Relaxed point defects in Ni8GeSi7 (P-1)

Each is one defect in a periodic cell, named by the atoms that it adds and removes. Nearby atoms may have rearranged, and its site needn't be the most stable one. Unless it was free, the lattice is the bulk crystal's, which may come from another functional.

One interstitial He atom (Ge4HeNi32Si28), relaxed in r2SCAN with the lattice free:
65
Lattice="-4.1189 3.8418 -6.6989 8.2352 -7.681 0.0067 -7.0409 -7.5811 0.0002" pbc="T T T"
Si -6.354 -3.459 -5.973
Ni -6.375 -1.098 -5.962
Ni -5.776 -8.758 -5.879
Si -2.257 -7.22 -5.851
Si -6.749 -6.582 -5.857
Si 0.903 -6.616 -5.854
Ni -4.493 -6.358 -5.903
Ni -2.221 -4.956 -5.879
Ni -9.867 -4.926 -5.871
Si 1.252 -3.453 -5.851
Si -3.198 -2.807 -5.878
Ni -8.6 -2.566 -5.859
Si -2.85 0.388 -5.854
Ni -5.074 1.272 -5.896
Si -2.622 -10.468 -5.833
Ni -0.951 -2.591 -5.845
Ni -1.963 -8.817 -4.18
Si 0.244 -8.483 -4.164
Ge -4.239 -7.968 -4.182
Ni -0.733 -6.414 -4.178
Ni 1.545 -5.056 -4.215
Ni -6.093 -5.004 -4.217
Si 3.815 -4.859 -4.182
Si -3.81 -4.827 -4.186
Si -8.369 -4.18 -4.193
Si -0.705 -4.161 -4.187
Ni -4.697 -2.704 -4.221
Ni 2.835 -2.715 -4.218
He -6.822 -2.494 -4.17
Ni -2.542 -1.191 -4.179
Si -0.3 -0.997 -4.169
Ge -4.868 -0.374 -4.185
Ni -1.315 1.149 -4.179
Ni -1.635 -12.601 -2.496
Si -2.642 -10.447 -2.528
Ni -0.399 -10.243 -2.491
Ni -5.78 -8.706 -2.464
Si 5.388 -7.288 -2.496
Si -2.253 -7.217 -2.503
Si -6.759 -6.564 -2.495
Si 0.888 -6.592 -2.493
Ni -4.494 -6.354 -2.462
Ni 3.158 -6.403 -2.47
Ni -2.226 -4.953 -2.492
Ge 1.287 -3.448 -2.501
Si -3.222 -2.793 -2.494
Ni -0.988 -2.59 -2.499
Ge 1.923 -11.14 -2.373
Ni 1.853 -8.728 -2.383
Ni -1.988 -8.85 -0.904
Si -0.11 -11.832 -0.813
Ni 3.446 -10.27 -0.772
Ni 5.662 -8.859 -0.835
Si 0.254 -8.61 -0.817
Si -4.204 -7.974 -0.835
Si 3.463 -7.995 -0.82
Ni 6.918 -6.522 -0.808
Ni -0.707 -6.448 -0.838
Ni 1.55 -5.053 -0.783
Si -3.855 -4.773 -0.835
Si 3.806 -4.829 -0.823
Si -0.677 -4.175 -0.829
Ni 2.832 -2.668 -0.805
Si -0.32 -0.984 -0.831
Ni 2.136 -12.732 -0.711
